Relaxed structures from a DFT study of H2S adsorbed on Ir(111), with a quarter layer of O in fcc hollows (2×2)

They can include metastable forms and reference structures, such as a clean host or a free molecule. Learned potentials proposed many of the starting structures, and made any amorphous part.

A slab (H2Ir64O4S), relaxed in r2SCAN+rVV10 with the first 32 atoms held:
71
Lattice="10.8437 0 0 -5.4218 9.3909 0 0 0 25" pbc="T T F"
Ir 0 1.565 5
Ir 2.711 1.565 5
Ir 5.422 1.565 5
Ir 8.133 1.565 5
Ir -1.355 3.913 5
Ir 1.355 3.913 5
Ir 4.066 3.913 5
Ir 6.777 3.913 5
Ir -2.711 6.261 5
Ir 0 6.261 5
Ir 2.711 6.261 5
Ir 5.422 6.261 5
Ir -4.066 8.608 5
Ir -1.355 8.608 5
Ir 1.355 8.608 5
Ir 4.066 8.608 5
Ir 1.355 0.783 7.213
Ir 4.066 0.783 7.213
Ir 6.777 0.783 7.213
Ir 9.488 0.783 7.213
Ir 0 3.13 7.213
Ir 2.711 3.13 7.213
Ir 5.422 3.13 7.213
Ir 8.133 3.13 7.213
Ir -1.355 5.478 7.213
Ir 1.355 5.478 7.213
Ir 4.066 5.478 7.213
Ir 6.777 5.478 7.213
Ir -2.711 7.826 7.213
Ir 0 7.826 7.213
Ir 2.711 7.826 7.213
Ir 5.422 7.826 7.213
Ir 1.355 2.348 9.399
Ir 4.07 2.349 9.382
Ir 6.786 2.347 9.399
Ir -1.352 2.354 9.398
Ir -2.699 4.689 9.396
Ir -0.004 4.689 9.398
Ir 2.717 4.69 9.377
Ir 5.425 4.69 9.383
Ir -4.06 7.043 9.383
Ir -1.351 7.036 9.399
Ir 1.358 7.045 9.381
Ir 4.069 7.042 9.403
Ir -5.414 9.388 9.377
Ir -2.71 9.387 9.382
Ir 0.007 9.387 9.38
Ir 2.71 9.388 9.381
Ir 0.064 1.58 11.616
Ir 2.66 1.595 11.634
Ir 5.472 1.592 11.63
Ir 8.069 1.584 11.623
Ir 6.758 3.842 11.627
Ir 1.374 3.851 11.616
Ir 4.067 3.913 11.558
Ir -2.659 6.313 11.627
Ir -0.049 6.306 11.623
Ir 2.765 6.29 11.633
Ir 5.361 6.296 11.636
Ir 4.068 8.546 11.633
Ir -4.066 8.608 11.558
Ir -1.354 8.552 11.63
Ir 1.359 8.607 11.56
Ir -1.351 3.91 11.664
O 4.067 0.782 12.846
O 6.775 5.479 12.831
O 9.489 0.789 12.853
O 1.35 5.476 12.853
S -1.414 3.946 13.99
H -1.143 2.66 14.327
H -0.166 4.357 14.327

A slab (H2Ir64O4S), relaxed in r2SCAN+rVV10 with the first 32 atoms held:
71
Lattice="10.8437 0 0 -5.4218 9.3909 0 0 0 25" pbc="T T F"
Ir 0 1.565 5
Ir 2.711 1.565 5
Ir 5.422 1.565 5
Ir 8.133 1.565 5
Ir -1.355 3.913 5
Ir 1.355 3.913 5
Ir 4.066 3.913 5
Ir 6.777 3.913 5
Ir -2.711 6.261 5
Ir 0 6.261 5
Ir 2.711 6.261 5
Ir 5.422 6.261 5
Ir -4.066 8.608 5
Ir -1.355 8.608 5
Ir 1.355 8.608 5
Ir 4.066 8.608 5
Ir 1.355 0.783 7.213
Ir 4.066 0.783 7.213
Ir 6.777 0.783 7.213
Ir 9.488 0.783 7.213
Ir 0 3.13 7.213
Ir 2.711 3.13 7.213
Ir 5.422 3.13 7.213
Ir 8.133 3.13 7.213
Ir -1.355 5.478 7.213
Ir 1.355 5.478 7.213
Ir 4.066 5.478 7.213
Ir 6.777 5.478 7.213
Ir -2.711 7.826 7.213
Ir 0 7.826 7.213
Ir 2.711 7.826 7.213
Ir 5.422 7.826 7.213
Ir -1.353 2.349 9.382
Ir 1.361 2.346 9.403
Ir 4.073 2.348 9.383
Ir 6.781 2.341 9.399
Ir -2.703 4.691 9.379
Ir 0 4.692 9.38
Ir 2.719 4.694 9.379
Ir 5.423 4.692 9.382
Ir -4.064 7.044 9.382
Ir -1.348 7.043 9.397
Ir 1.359 7.05 9.398
Ir 4.065 7.043 9.399
Ir -5.417 9.385 9.379
Ir -2.709 9.386 9.382
Ir 0.01 9.385 9.392
Ir 2.706 9.384 9.402
Ir 0.06 1.597 11.635
Ir 2.656 1.597 11.634
Ir 5.473 1.615 11.626
Ir 8.083 1.614 11.625
Ir -1.352 3.911 11.561
Ir 1.357 3.85 11.634
Ir 4.067 3.912 11.558
Ir 6.778 3.856 11.63
Ir -2.661 6.287 11.63
Ir -0.065 6.279 11.616
Ir 2.773 6.277 11.623
Ir 5.37 6.29 11.633
Ir -1.374 8.539 11.618
Ir 4.086 8.544 11.625
Ir -4.064 8.608 11.558
Ir 1.355 8.606 11.664
O 4.072 0.777 12.848
O 9.491 0.786 12.837
O 6.778 5.478 12.847
O 1.352 5.484 12.853
S 1.408 8.637 13.99
H 1.145 7.35 14.325
H 0.157 9.039 14.329

A slab (H2Ir64O4S), relaxed in rev-vdW-DF2 with the first 32 atoms held:
71
Lattice="10.9141 0 0 -5.4571 9.4519 0 0 0 25.1625" pbc="T T F"
Ir 0 1.575 5.032
Ir 2.729 1.575 5.032
Ir 5.457 1.575 5.032
Ir 8.186 1.575 5.032
Ir -1.364 3.938 5.032
Ir 1.364 3.938 5.032
Ir 4.092 3.938 5.032
Ir 6.821 3.938 5.032
Ir -2.729 6.302 5.032
Ir 0 6.302 5.032
Ir 2.729 6.302 5.032
Ir 5.457 6.302 5.032
Ir -4.092 8.664 5.032
Ir -1.364 8.664 5.032
Ir 1.364 8.664 5.032
Ir 4.092 8.664 5.032
Ir 1.364 0.788 7.26
Ir 4.092 0.788 7.26
Ir 6.821 0.788 7.26
Ir 9.55 0.788 7.26
Ir 0 3.15 7.26
Ir 2.729 3.15 7.26
Ir 5.457 3.15 7.26
Ir 8.186 3.15 7.26
Ir -1.364 5.514 7.26
Ir 1.364 5.514 7.26
Ir 4.092 5.514 7.26
Ir 6.821 5.514 7.26
Ir -2.729 7.877 7.26
Ir 0 7.877 7.26
Ir 2.729 7.877 7.26
Ir 5.457 7.877 7.26
Ir -1.362 2.365 9.441
Ir 4.097 2.364 9.443
Ir -2.722 4.723 9.441
Ir 0 4.724 9.443
Ir 2.734 4.726 9.44
Ir 5.458 4.724 9.443
Ir -4.09 7.089 9.444
Ir -5.454 9.447 9.44
Ir -2.726 9.447 9.444
Ir 1.368 2.36 9.472
Ir 6.825 2.358 9.465
Ir -1.358 7.09 9.466
Ir 1.367 7.098 9.464
Ir 4.092 7.09 9.466
Ir 0.009 9.447 9.453
Ir 2.723 9.447 9.46
Ir -1.361 3.936 11.635
Ir 4.094 3.937 11.633
Ir -4.092 8.665 11.632
Ir 0.049 1.603 11.707
Ir 2.679 1.604 11.707
Ir 5.5 1.624 11.69
Ir 8.143 1.62 11.688
Ir 1.366 3.878 11.707
Ir 6.822 3.887 11.703
Ir -2.683 6.327 11.703
Ir -0.062 6.316 11.697
Ir 2.789 6.313 11.697
Ir 5.41 6.329 11.707
Ir -1.383 8.603 11.697
Ir 4.11 8.608 11.695
Ir 1.366 8.667 11.733
O 4.101 0.785 12.945
O 9.541 0.786 12.948
O 1.363 5.511 12.934
O 6.823 5.513 12.94
S 1.359 8.601 14.081
H 5.83 0.038 14.409
H 7.801 0.037 14.412

A slab (H2Ir64O4S), relaxed in vdW-DF2 with the first 32 atoms held:
71
Lattice="11.2731 0 0 -5.6365 9.7628 0 0 0 25.99" pbc="T T F"
Ir 0 1.627 5.198
Ir 2.818 1.627 5.198
Ir 5.637 1.627 5.198
Ir 8.455 1.627 5.198
Ir -1.409 4.068 5.198
Ir 1.409 4.068 5.198
Ir 4.227 4.068 5.198
Ir 7.045 4.068 5.198
Ir -2.818 6.509 5.198
Ir 0 6.509 5.198
Ir 2.818 6.509 5.198
Ir 5.637 6.509 5.198
Ir -4.227 8.949 5.198
Ir -1.409 8.949 5.198
Ir 1.409 8.949 5.198
Ir 4.227 8.949 5.198
Ir 1.409 0.814 7.499
Ir 4.227 0.814 7.499
Ir 7.045 0.814 7.499
Ir 9.864 0.814 7.499
Ir 0 3.254 7.499
Ir 2.818 3.254 7.499
Ir 5.637 3.254 7.499
Ir 8.455 3.254 7.499
Ir -1.409 5.695 7.499
Ir 1.409 5.695 7.499
Ir 4.227 5.695 7.499
Ir 7.045 5.695 7.499
Ir -2.818 8.136 7.499
Ir 0 8.136 7.499
Ir 2.818 8.136 7.499
Ir 5.637 8.136 7.499
Ir -1.408 2.441 9.742
Ir 4.231 2.44 9.744
Ir -2.81 4.877 9.738
Ir 0.001 4.881 9.744
Ir 2.825 4.88 9.74
Ir 5.637 4.88 9.742
Ir -4.226 7.322 9.742
Ir -5.631 9.757 9.739
Ir -2.815 9.759 9.745
Ir 1.41 2.439 9.774
Ir 7.046 2.436 9.764
Ir -1.405 7.325 9.766
Ir 1.411 7.332 9.772
Ir 4.223 7.325 9.766
Ir 0.012 9.756 9.758
Ir 2.812 9.758 9.767
Ir -1.403 4.064 12.004
Ir 4.229 4.065 12.002
Ir -4.224 8.948 12.002
Ir 0.092 1.676 12.117
Ir 2.72 1.681 12.116
Ir 5.723 1.705 12.093
Ir 8.364 1.705 12.09
Ir 1.41 3.952 12.115
Ir 7.048 3.98 12.108
Ir -0.117 6.55 12.098
Ir 2.93 6.545 12.099
Ir -2.743 6.551 12.108
Ir 5.555 6.557 12.111
Ir -1.432 8.836 12.101
Ir 4.251 8.84 12.098
Ir 1.414 8.949 12.123
O 1.406 5.695 13.233
O 4.237 0.811 13.254
O 9.851 0.812 13.258
O 7.045 5.694 13.278
S 1.41 8.88 14.585
H 6.069 0.005 14.908
H 2.396 9.758 14.91

A slab (H2Ir64O4S), relaxed in RPBE with the first 32 atoms held:
71
Lattice="10.9911 0 0 -5.4956 9.5186 0 0 0 25.34" pbc="T T F"
Ir 0 1.586 5.068
Ir 2.748 1.586 5.068
Ir 5.496 1.586 5.068
Ir 8.244 1.586 5.068
Ir -1.373 3.966 5.068
Ir 1.373 3.966 5.068
Ir 4.121 3.966 5.068
Ir 6.869 3.966 5.068
Ir -2.748 6.346 5.068
Ir 0 6.346 5.068
Ir 2.748 6.346 5.068
Ir 5.496 6.346 5.068
Ir -4.121 8.725 5.068
Ir -1.373 8.725 5.068
Ir 1.373 8.725 5.068
Ir 4.121 8.725 5.068
Ir 1.373 0.794 7.311
Ir 4.121 0.794 7.311
Ir 6.869 0.794 7.311
Ir 9.617 0.794 7.311
Ir 0 3.173 7.311
Ir 2.748 3.173 7.311
Ir 5.496 3.173 7.311
Ir 8.244 3.173 7.311
Ir -1.373 5.553 7.311
Ir 1.373 5.553 7.311
Ir 4.121 5.553 7.311
Ir 6.869 5.553 7.311
Ir -2.748 7.932 7.311
Ir 0 7.932 7.311
Ir 2.748 7.932 7.311
Ir 5.496 7.932 7.311
Ir -1.372 2.381 9.504
Ir 1.378 2.376 9.533
Ir 4.128 2.38 9.506
Ir 6.873 2.373 9.531
Ir -2.741 4.756 9.503
Ir 0 4.758 9.505
Ir 2.754 4.759 9.502
Ir 5.496 4.757 9.505
Ir -4.119 7.139 9.506
Ir -1.366 7.14 9.532
Ir 1.377 7.15 9.529
Ir 4.121 7.14 9.532
Ir -5.492 9.513 9.503
Ir -2.745 9.513 9.507
Ir 0.011 9.512 9.519
Ir 2.741 9.512 9.526
Ir -1.372 3.964 11.709
Ir 4.123 3.965 11.707
Ir -4.12 8.725 11.707
Ir 0.053 1.616 11.786
Ir 2.694 1.617 11.787
Ir 5.54 1.636 11.772
Ir 8.201 1.632 11.77
Ir 1.375 3.901 11.787
Ir 6.871 3.914 11.784
Ir -2.703 6.371 11.784
Ir -0.063 6.36 11.778
Ir 2.809 6.357 11.778
Ir 5.449 6.373 11.788
Ir -1.393 8.662 11.778
Ir 1.376 8.727 11.839
Ir 4.14 8.668 11.776
O 4.122 0.795 13.032
O 9.618 0.797 13.036
O 1.372 5.541 13.023
O 6.871 5.551 13.034
S 1.375 8.64 14.211
H 5.894 0 14.574
H 2.356 9.515 14.57
